Relaxed structures: I4/mmm Sr4P2O(001) on Fm-3m PbSe(100)

4 cells of Sr4P2O(001) on 5 of PbSe(100), with [100] along [01-3]; the film is strained by +1.3% and +1.3% in the plane and −0.5% along its normal. The learned potential PET-MAD placed the film on the substrate, for up to three pairs of terminations. DFT then relaxed up to 6 Å on each side of the interface, with the rest of the substrate held and the rest of the film rigid, and the same atoms of each slab alone.

The interface (12 O, 24 P, 40 Pb, 40 Se and 48 Sr atoms), relaxed in r2SCAN+rVV10:
164
Lattice="4.3452 8.6904 0 -8.6904 4.3452 0 0 0 60.48" pbc="T T F"
Pb -2.178 2.171 7.514
Se -4.348 4.338 7.494
Se -0.002 4.338 7.494
Pb -6.523 6.516 7.514
Pb -2.178 6.516 7.514
Pb 2.167 6.516 7.514
Se -4.348 8.683 7.494
Se -0.003 8.683 7.494
Pb -2.178 10.861 7.514
Se -4.348 13.028 7.494
Se -2.177 2.169 10.399
Pb -4.349 4.345 10.392
Pb -0.003 4.345 10.392
Se -6.522 6.514 10.399
Se -2.177 6.514 10.399
Se 2.168 6.514 10.399
Pb -4.349 8.69 10.392
Pb -0.003 8.69 10.392
Pb 4.342 8.69 10.392
Se -2.177 10.859 10.399
Se 0 0 13.601
Pb -2.173 2.173 13.601
Se -4.345 4.345 13.601
Se 0 4.345 13.601
Pb -6.518 6.518 13.601
Pb -2.173 6.518 13.601
Pb 2.173 6.518 13.601
Se -4.345 8.69 13.601
Se 0 8.69 13.601
Pb -2.173 10.863 13.601
Pb 0 0 16.673
Se -2.173 2.173 16.673
Pb -4.345 4.345 16.673
Pb 0 4.345 16.673
Se -6.518 6.518 16.673
Se -2.173 6.518 16.673
Se 2.173 6.518 16.673
Pb -4.345 8.69 16.673
Pb 0 8.69 16.673
Se -2.173 10.863 16.673
Se 0 0 19.746
Pb -2.173 2.173 19.746
Se -4.345 4.345 19.746
Se 0 4.345 19.746
Pb -6.518 6.518 19.746
Pb -2.173 6.518 19.746
Pb 2.173 6.518 19.746
Se -4.345 8.69 19.746
Se 0 8.69 19.746
Pb -2.173 10.863 19.746
Pb 0 0 22.818
Se -2.173 2.173 22.818
Pb -4.345 4.345 22.818
Pb 0 4.345 22.818
Se -6.518 6.518 22.818
Se -2.173 6.518 22.818
Se 2.173 6.518 22.818
Pb -4.345 8.69 22.818
Pb 0 8.69 22.818
Se -2.173 10.863 22.818
Pb -2.165 2.219 25.833
Pb -6.598 6.373 25.835
Se -4.366 8.699 25.806
Se 0.009 4.337 25.889
Se -4.318 4.362 25.88
Pb -2.058 6.484 25.889
Pb 2.014 6.598 25.86
Se 4.301 8.669 25.905
Se -0.027 8.753 25.904
Pb -2.139 11.001 25.915
Pb -4.553 8.631 28.467
Se -6.221 6.142 28.848
Se 1.907 6.398 28.921
Se -1.994 2.278 28.954
Se -1.985 6.976 29.039
Se -2.423 10.933 29.101
Pb -0.142 9.313 29.29
Pb 3.877 8.276 29.363
Pb 0.592 3.663 29.538
Pb -3.504 4.765 29.593
Sr -6.387 4.384 31.468
Sr 0.099 6.473 31.473
Sr -3.468 8.893 31.514
Sr -1.848 2.077 31.903
P 1.194 3.216 32.291
P -2.925 5.241 32.324
P 3.723 7.7 32.287
P -0.558 9.602 32.285
Sr 2.5 5.339 34.21
O -3.95 8.676 34.184
Sr -5.034 6.475 34.27
Sr -4.046 3.171 34.426
Sr 1.5 8.583 34.45
Sr -2.959 10.885 34.44
Sr 0.382 1.105 34.487
O -1.844 2.118 34.529
O -6.165 4.329 34.472
Sr -0.782 4.326 34.477
O 0.354 6.459 34.48
Sr -1.782 7.595 34.453
P 1.441 3.223 36.521
P -2.905 5.396 36.521
P 3.613 7.569 36.521
P -0.732 9.741 36.521
Sr -1.821 2.138 37.161
Sr -6.166 4.311 37.161
Sr 0.352 6.483 37.161
Sr -3.993 8.656 37.161
Sr 1.438 3.224 39.543
Sr -2.908 5.397 39.543
Sr 3.61 7.569 39.543
Sr -0.735 9.742 39.543
P -1.821 2.135 40.184
P -6.167 4.308 40.184
P 0.351 6.48 40.184
P -3.994 8.653 40.184
Sr 0.352 1.051 42.32
Sr -3.993 3.224 42.32
O 1.437 3.225 42.318
Sr -0.735 4.31 42.32
O -2.908 5.398 42.318
Sr 2.525 5.396 42.32
Sr -5.08 6.483 42.32
Sr -1.82 7.569 42.32
O 3.61 7.57 42.318
Sr 1.437 8.655 42.32
O -0.735 9.743 42.318
Sr -2.908 10.828 42.32
P -1.818 2.137 44.456
P -6.163 4.31 44.456
P 0.354 6.482 44.456
P -3.991 8.655 44.456
Sr 1.438 3.225 45.097
Sr -2.907 5.397 45.097
Sr 3.611 7.57 45.097
Sr -0.734 9.742 45.097
Sr -1.821 2.138 47.478
Sr -6.166 4.31 47.478
Sr 0.351 6.483 47.478
Sr -3.994 8.656 47.478
P 1.438 3.221 48.119
P -2.908 5.394 48.119
P 3.61 7.567 48.119
P -0.735 9.739 48.119
Sr 0.35 1.051 50.308
Sr -3.996 3.223 50.308
Sr -0.736 4.31 50.306
Sr 2.522 5.396 50.308
Sr -5.081 6.482 50.306
Sr -1.823 7.569 50.308
Sr 1.437 8.655 50.306
Sr -2.908 10.828 50.306
O -1.822 2.137 50.414
O -6.167 4.309 50.414
O 0.351 6.482 50.414
O -3.995 8.655 50.414
P 1.438 3.215 52.432
P -2.907 5.388 52.432
P 3.61 7.56 52.432
P -0.735 9.733 52.432
Sr -1.823 2.15 52.995
Sr -6.169 4.322 52.995
Sr 0.349 6.495 52.995
Sr -3.996 8.668 52.995

The strained slab of I4/mmm Sr4P2O(001) alone (12 O, 24 P and 48 Sr atoms), relaxed in r2SCAN+rVV10:
84
Lattice="4.3452 8.6904 0 -8.6904 4.3452 0 0 0 34.56" pbc="T T F"
Sr -1.75 2.163 6.636
Sr -6.269 4.304 6.637
Sr 0.249 6.477 6.637
Sr -3.922 8.681 6.638
P 1.395 3.21 7.188
P -2.884 5.419 7.188
P 3.633 7.59 7.188
P -0.779 9.729 7.188
O -1.831 2.145 9.18
O -6.18 4.317 9.184
O 0.338 6.49 9.184
O -4.004 8.663 9.184
Sr 0.367 1.113 9.335
Sr -4.034 3.175 9.264
Sr -0.8 4.343 9.326
Sr 2.484 5.347 9.264
Sr -5.035 6.461 9.273
Sr -1.806 7.63 9.336
Sr 1.483 8.634 9.272
Sr -2.973 10.861 9.327
P 1.426 3.234 11.483
P -2.92 5.407 11.483
P 3.598 7.579 11.483
P -0.747 9.752 11.483
Sr -1.835 2.149 12.124
Sr -6.181 4.321 12.124
Sr 0.337 6.494 12.124
Sr -4.008 8.666 12.124
Sr 1.423 3.235 14.505
Sr -2.923 5.407 14.505
Sr 3.595 7.58 14.505
Sr -0.75 9.752 14.505
P -1.836 2.146 15.146
P -6.181 4.318 15.146
P 0.336 6.491 15.146
P -4.009 8.663 15.146
Sr 0.337 1.062 17.282
Sr -4.008 3.234 17.282
O 1.422 3.236 17.281
Sr -0.75 4.321 17.282
O -2.923 5.408 17.281
Sr 2.51 5.407 17.282
Sr -5.095 6.493 17.282
Sr -1.835 7.58 17.282
O 3.595 7.581 17.281
Sr 1.423 8.666 17.282
O -0.75 9.753 17.281
Sr -2.923 10.838 17.282
P -1.833 2.148 19.419
P -6.178 4.32 19.419
P 0.339 6.493 19.419
P -4.006 8.665 19.419
Sr 1.423 3.235 20.059
Sr -2.922 5.408 20.059
Sr 3.596 7.58 20.059
Sr -0.749 9.753 20.059
Sr -1.836 2.148 22.441
Sr -6.181 4.321 22.441
Sr 0.336 6.494 22.441
Sr -4.009 8.666 22.441
P 1.423 3.232 23.081
P -2.923 5.405 23.081
P 3.595 7.577 23.081
P -0.75 9.75 23.081
Sr 0.335 1.061 25.27
Sr -4.011 3.234 25.27
Sr -0.751 4.32 25.268
Sr 2.507 5.407 25.27
Sr -5.096 6.493 25.268
Sr -1.838 7.579 25.27
Sr 1.422 8.666 25.268
Sr -2.923 10.838 25.268
O -1.837 2.147 25.377
O -6.182 4.32 25.377
O 0.336 6.492 25.377
O -4.01 8.665 25.377
P 1.423 3.226 27.395
P -2.922 5.398 27.395
P 3.596 7.571 27.395
P -0.75 9.743 27.395
Sr -1.839 2.16 27.957
Sr -6.184 4.333 27.957
Sr 0.334 6.505 27.957
Sr -4.011 8.678 27.957
